Relaxed surfaces of BeZn4S5 (I-4)

Miller indices refer to the conventional cell with roughly a = 8.4 Å, c = 5.3 Å. A slab's termination, or an adsorbate's site, needn't be the most stable one. Unless it was free, the lattice is the bulk crystal's, which may come from another functional.

A (210) slab with H added as an adsorbate (4 Be, 1 H, 20 S and 16 Zn atoms, net moment 1 μB), relaxed in RPBE with the first 20 atoms held:
41
Lattice="5.3954 0 0 0 19.0305 0 0 0 19.9133" pbc="T T F"
S 4.001 0.041 5.638
S 4.045 15.185 5.591
S 3.892 11.187 5.731
S 3.861 7.759 5.764
S 4.182 3.865 5.925
Zn 2.966 13.243 6.192
Zn 2.961 17.112 6.216
Zn 2.949 1.97 6.326
Zn 2.934 5.741 6.364
Be 2.936 9.483 6.363
Zn 5.274 0.021 7.615
Zn 5.289 7.615 7.624
Zn 5.324 11.349 7.581
Zn 5.282 15.253 7.593
Be 5.292 3.82 7.713
S 1.384 9.482 7.716
S 1.248 13.308 7.741
S 1.148 2.041 7.804
S 1.139 5.59 7.835
S 1.333 17.15 7.871
S 4.033 3.794 9.541
S 3.85 15.35 9.572
S 3.871 18.871 9.623
Zn 2.626 1.793 9.698
S 3.958 7.643 9.67
S 4.091 11.456 9.691
Be 2.56 17.153 9.688
Zn 2.6 5.714 9.79
Zn 2.628 9.613 9.822
Zn 2.604 13.345 9.786
Be 0.249 11.459 11.04
Zn 0.262 15.169 11.043
Zn 0.267 4.03 11.139
Zn 0.273 7.758 11.213
S 1.533 17 11.509
S 1.204 1.959 11.649
S 1.182 13.151 11.647
S 1.219 9.77 11.691
S 1.4 5.844 11.839
Zn 5.055 18.44 11.822
H 2.13 2.301 12.578

A (210) slab with H added as an adsorbate (4 Be, 1 H, 20 S and 16 Zn atoms, net moment 1 μB), relaxed in RPBE with the first 20 atoms held:
41
Lattice="5.3954 0 0 0 19.0305 0 0 0 19.9133" pbc="T T F"
S 4.001 0.041 5.638
S 4.045 15.185 5.591
S 3.892 11.187 5.731
S 3.861 7.759 5.764
S 4.182 3.865 5.925
Zn 2.966 13.243 6.192
Zn 2.961 17.112 6.216
Zn 2.949 1.97 6.326
Zn 2.934 5.741 6.364
Be 2.936 9.483 6.363
Zn 5.274 0.021 7.615
Zn 5.289 7.615 7.624
Zn 5.324 11.349 7.581
Zn 5.282 15.253 7.593
Be 5.292 3.82 7.713
S 1.384 9.482 7.716
S 1.248 13.308 7.741
S 1.148 2.041 7.804
S 1.139 5.59 7.835
S 1.333 17.15 7.871
S 4.043 3.787 9.536
S 3.838 15.358 9.568
S 3.85 18.889 9.593
S 4.017 7.599 9.73
Zn 2.696 9.485 9.736
S 4.069 11.475 9.697
Be 2.594 17.135 9.687
Zn 2.594 1.904 9.792
Zn 2.542 5.726 9.831
Zn 2.587 13.355 9.769
Be 0.237 11.63 10.996
Zn 0.225 15.27 11.041
Zn 0.25 18.963 11.065
Zn 0.283 3.751 11.19
S 1.095 9.823 11.527
S 1.506 17.088 11.489
S 1.174 13.268 11.665
S 1.332 1.804 11.773
S 1.421 5.599 11.874
Zn 5.04 7.17 12
H 1.98 10.265 12.453

A (210) slab (4 Be, 20 S and 16 Zn atoms), relaxed in RPBE with the first 20 atoms held:
40
Lattice="5.3954 0 0 0 19.0305 0 0 0 19.9133" pbc="T T F"
S 4.001 0.041 5.638
S 4.045 15.185 5.591
S 3.892 11.187 5.731
S 3.861 7.759 5.764
S 4.182 3.865 5.925
Zn 2.966 13.243 6.192
Zn 2.961 17.112 6.216
Zn 2.949 1.97 6.326
Zn 2.934 5.741 6.364
Be 2.936 9.483 6.363
Zn 5.274 0.021 7.615
Zn 5.289 7.615 7.624
Zn 5.324 11.349 7.581
Zn 5.282 15.253 7.593
Be 5.292 3.82 7.713
S 1.384 9.482 7.716
S 1.248 13.308 7.741
S 1.148 2.041 7.804
S 1.139 5.59 7.835
S 1.333 17.15 7.871
S 4.034 3.793 9.538
S 3.838 15.352 9.574
S 3.848 18.902 9.608
S 3.947 7.635 9.67
S 4.083 11.459 9.694
Be 2.596 17.124 9.695
Zn 2.577 1.893 9.796
Zn 2.589 5.689 9.816
Zn 2.625 9.592 9.83
Zn 2.593 13.327 9.784
Be 0.239 11.461 11.045
Zn 0.243 15.206 11.041
Zn 0.255 18.978 11.085
Zn 0.267 3.84 11.193
Zn 0.275 7.707 11.211
S 1.487 17.083 11.484
S 1.163 13.188 11.644
S 1.199 9.762 11.68
S 1.304 1.879 11.772
S 1.351 5.766 11.819
